Relaxed crystal structures

GdAg7NbV7O8F32 (P1), relaxed in r2SCANh:
{"group": "P1", "cell": {"a": 7.292, "b": 7.415, "c": 13.846, "alpha": 96.31, "beta": 97.66, "gamma": 84.02}, "sites": [["Gd", "1a", 0.6328, 0.5835, 0.4185], ["Ag", "1a", 0.0949, 0.0945, 0.4216], ["Ag", "1a", 0.6664, 0.1773, 0.1022], ["Ag", "1a", 0.1718, 0.6215, 0.0785], ["Ag", "1a", 0.9475, 0.9257, 0.625], ["Ag", "1a", 0.3858, 0.4016, 0.5976], ["Ag", "1a", 0.8379, 0.2893, 0.8785], ["Ag", "1a", 0.3206, 0.8685, 0.9097], ["V", "1a", 0.1554, 0.1547, 0.1384], ["V", "1a", 0.6572, 0.6978, 0.1471], ["V", "1a", 0.5779, 0.0885, 0.3559], ["Nb", "1a", 0.0878, 0.6027, 0.3582], ["V", "1a", 0.8288, 0.7946, 0.8572], ["V", "1a", 0.3422, 0.3344, 0.8639], ["V", "1a", 0.9032, 0.4154, 0.6399], ["V", "1a", 0.4355, 0.9051, 0.6423], ["O", "1a", 0.7193, 0.4301, 0.557], ["O", "1a", 0.2518, 0.9139, 0.5681], ["O", "1a", 0.3294, 0.5133, 0.9364], ["O", "1a", 0.834, -0.0264, 0.9298], ["O", "1a", 0.3053, 0.573, 0.4264], ["O", "1a", 0.7746, 0.0849, 0.421], ["O", "1a", 0.1755, 0.9673, 0.0737], ["O", "1a", 0.6685, 0.5039, 0.0895], ["F", "1a", 0.9596, 0.1446, 0.2019], ["F", "1a", 0.4428, 0.6841, 0.1965], ["F", "1a", 0.5751, 0.3358, 0.3162], ["F", "1a", 0.1013, 0.8235, 0.3067], ["F", "1a", 0.0475, 0.8072, 0.8095], ["F", "1a", 0.5309, 0.3538, 0.7974], ["F", "1a", 0.8877, 0.2091, 0.7048], ["F", "1a", 0.4286, 0.6893, 0.6865], ["F", "1a", 0.0857, 0.2717, 0.5755], ["F", "1a", 0.602, 0.7834, 0.5586], ["F", "1a", 0.5044, 0.181, 0.9353], ["F", "1a", 0.9426, 0.6255, 0.9367], ["F", "1a", 0.9197, 0.737, 0.4469], ["F", "1a", 0.401, 0.192, 0.4383], ["F", "1a", 0.0006, 0.2971, 0.0588], ["F", "1a", 0.5453, 0.8376, 0.0565], ["F", "1a", 0.1674, 0.2011, 0.8929], ["F", "1a", 0.6111, 0.7205, 0.8738], ["F", "1a", 0.5362, 0.1042, 0.6241], ["F", "1a", 0.0292, 0.6099, 0.6194], ["F", "1a", 0.8798, 0.7646, 0.1348], ["F", "1a", 0.3379, 0.2781, 0.1099], ["F", "1a", 0.9481, 0.412, 0.3907], ["F", "1a", 0.5055, 0.8531, 0.375], ["F", "1a", 0.8301, 0.5445, 0.7551], ["F", "1a", 0.3539, 0.0189, 0.7526], ["F", "1a", 0.1903, 0.3947, 0.7582], ["F", "1a", 0.714, 0.8906, 0.7454], ["F", "1a", 0.1255, 0.4668, 0.237], ["F", "1a", 0.6392, 0.9783, 0.2305], ["F", "1a", 0.2969, 0.1118, 0.2523], ["F", "1a", 0.7747, 0.633, 0.2751]]}

Ag7CmV7MoO8F32 (P1), relaxed in r2SCAN:
{"group": "P1", "cell": {"a": 7.281, "b": 7.437, "c": 13.804, "alpha": 97.47, "beta": 96.32, "gamma": 83.87}, "sites": [["Cm", "1a", 0.6511, 0.5767, 0.4104], ["Ag", "1a", 0.077, 0.0739, 0.3943], ["Ag", "1a", 0.6844, 0.1666, 0.0926], ["Ag", "1a", 0.1724, 0.6343, 0.0896], ["Ag", "1a", 0.9351, 0.9262, 0.599], ["Ag", "1a", 0.3885, 0.4001, 0.5875], ["Ag", "1a", 0.8147, 0.3416, 0.913], ["Ag", "1a", 0.3129, 0.8803, 0.9213], ["V", "1a", 0.1702, 0.1726, 0.1462], ["V", "1a", 0.666, 0.6911, 0.14], ["V", "1a", 0.5759, 0.0788, 0.3573], ["V", "1a", 0.1202, 0.5808, 0.3682], ["V", "1a", 0.8266, 0.8268, 0.8612], ["V", "1a", 0.3269, 0.3407, 0.8638], ["Mo", "1a", 0.9224, 0.4065, 0.6474], ["V", "1a", 0.4413, 0.9024, 0.6436], ["O", "1a", 0.7315, 0.4272, 0.5647], ["O", "1a", 0.2568, 0.9069, 0.5715], ["O", "1a", 0.3059, 0.5274, 0.9343], ["O", "1a", 0.8188, 0.0159, 0.9303], ["O", "1a", 0.32, 0.5577, 0.4353], ["O", "1a", 0.7653, 0.08, 0.4284], ["O", "1a", 0.1804, 0.9895, 0.0719], ["O", "1a", 0.6813, 0.5035, 0.0699], ["F", "1a", 0.9577, 0.1579, 0.2006], ["F", "1a", 0.4467, 0.679, 0.1868], ["F", "1a", 0.5769, 0.3148, 0.3153], ["F", "1a", 0.125, 0.7836, 0.3071], ["F", "1a", 0.0494, 0.8228, 0.8141], ["F", "1a", 0.5324, 0.3528, 0.8036], ["F", "1a", 0.8974, 0.195, 0.7086], ["F", "1a", 0.4448, 0.6813, 0.6829], ["F", "1a", 0.0901, 0.2521, 0.5663], ["F", "1a", 0.6161, 0.7848, 0.5562], ["F", "1a", 0.4677, 0.1857, 0.9401], ["F", "1a", 0.9319, 0.6685, 0.9453], ["F", "1a", 0.9323, 0.7281, 0.4419], ["F", "1a", 0.3955, 0.1765, 0.4395], ["F", "1a", 0.035, 0.3294, 0.0679], ["F", "1a", 0.5569, 0.8471, 0.0574], ["F", "1a", 0.1315, 0.2221, 0.8821], ["F", "1a", 0.6072, 0.7469, 0.872], ["F", "1a", 0.5367, 0.1061, 0.6249], ["F", "1a", 0.0445, 0.6093, 0.6212], ["F", "1a", 0.8848, 0.774, 0.1345], ["F", "1a", 0.3732, 0.2734, 0.1242], ["F", "1a", 0.9577, 0.4048, 0.39], ["F", "1a", 0.5048, 0.846, 0.371], ["F", "1a", 0.8433, 0.5391, 0.7675], ["F", "1a", 0.3595, 0.0122, 0.7566], ["F", "1a", 0.1931, 0.3917, 0.7439], ["F", "1a", 0.7269, 0.8905, 0.7409], ["F", "1a", 0.1557, 0.4459, 0.2476], ["F", "1a", 0.6474, 0.9756, 0.2348], ["F", "1a", 0.295, 0.0941, 0.2571], ["F", "1a", 0.7671, 0.6137, 0.2614]]}

Ag7MnTiV7O8F32 (P1), relaxed in HSEsol:
{"group": "P1", "cell": {"a": 7.276, "b": 7.331, "c": 14.158, "alpha": 98.2, "beta": 99.34, "gamma": 83.34}, "sites": [["Mn", "1a", 0.5822, 0.5981, 0.4295], ["Ag", "1a", 0.1082, 0.0515, 0.4215], ["Ag", "1a", 0.6923, 0.1384, 0.0833], ["Ag", "1a", 0.1851, 0.6475, 0.082], ["Ag", "1a", 0.8984, 0.9136, 0.5851], ["Ag", "1a", 0.361, 0.4184, 0.5746], ["Ag", "1a", 0.8321, 0.3484, 0.9157], ["Ag", "1a", 0.3229, 0.86, 0.9233], ["V", "1a", 0.1985, 0.1781, 0.1466], ["V", "1a", 0.6908, 0.6534, 0.1355], ["V", "1a", 0.5928, 0.0777, 0.3664], ["Ti", "1a", 0.0891, 0.5557, 0.3616], ["V", "1a", 0.8228, 0.8286, 0.8564], ["V", "1a", 0.3245, 0.3286, 0.8591], ["V", "1a", 0.8982, 0.4216, 0.6394], ["V", "1a", 0.4174, 0.9185, 0.644], ["O", "1a", 0.7131, 0.4472, 0.5657], ["O", "1a", 0.2248, 0.929, 0.5763], ["O", "1a", 0.3082, 0.5154, 0.9274], ["O", "1a", 0.815, 0.0146, 0.9257], ["O", "1a", 0.301, 0.564, 0.4359], ["O", "1a", 0.7746, 0.0555, 0.4408], ["O", "1a", 0.2131, 0.9931, 0.0761], ["O", "1a", 0.6971, 0.4752, 0.0603], ["F", "1a", 0.976, 0.1671, 0.1804], ["F", "1a", 0.4716, 0.665, 0.1763], ["F", "1a", 0.594, 0.3224, 0.3541], ["F", "1a", 0.0622, 0.7891, 0.325], ["F", "1a", 0.0442, 0.8245, 0.8178], ["F", "1a", 0.5426, 0.3309, 0.8193], ["F", "1a", 0.8849, 0.2072, 0.6803], ["F", "1a", 0.4302, 0.6947, 0.6782], ["F", "1a", 0.0584, 0.2971, 0.5642], ["F", "1a", 0.5744, 0.8103, 0.5544], ["F", "1a", 0.4438, 0.1695, 0.9408], ["F", "1a", 0.9351, 0.6669, 0.9378], ["F", "1a", 0.8753, 0.644, 0.435], ["F", "1a", 0.4192, 0.1504, 0.4431], ["F", "1a", 0.0831, 0.3351, 0.0623], ["F", "1a", 0.579, 0.8299, 0.0617], ["F", "1a", 0.1194, 0.2248, 0.8679], ["F", "1a", 0.6105, 0.7407, 0.865], ["F", "1a", 0.5041, 0.1283, 0.6329], ["F", "1a", 0.0107, 0.6205, 0.632], ["F", "1a", 0.8975, 0.7569, 0.1338], ["F", "1a", 0.4094, 0.2724, 0.1384], ["F", "1a", 0.0137, 0.3304, 0.3706], ["F", "1a", 0.5221, 0.8433, 0.3616], ["F", "1a", 0.8384, 0.5314, 0.7529], ["F", "1a", 0.3535, 0.0166, 0.7577], ["F", "1a", 0.2118, 0.3872, 0.7444], ["F", "1a", 0.7179, 0.8962, 0.7406], ["F", "1a", 0.1686, 0.4581, 0.2447], ["F", "1a", 0.6691, 0.0098, 0.2541], ["F", "1a", 0.31, 0.1036, 0.2595], ["F", "1a", 0.7935, 0.5714, 0.2456]]}
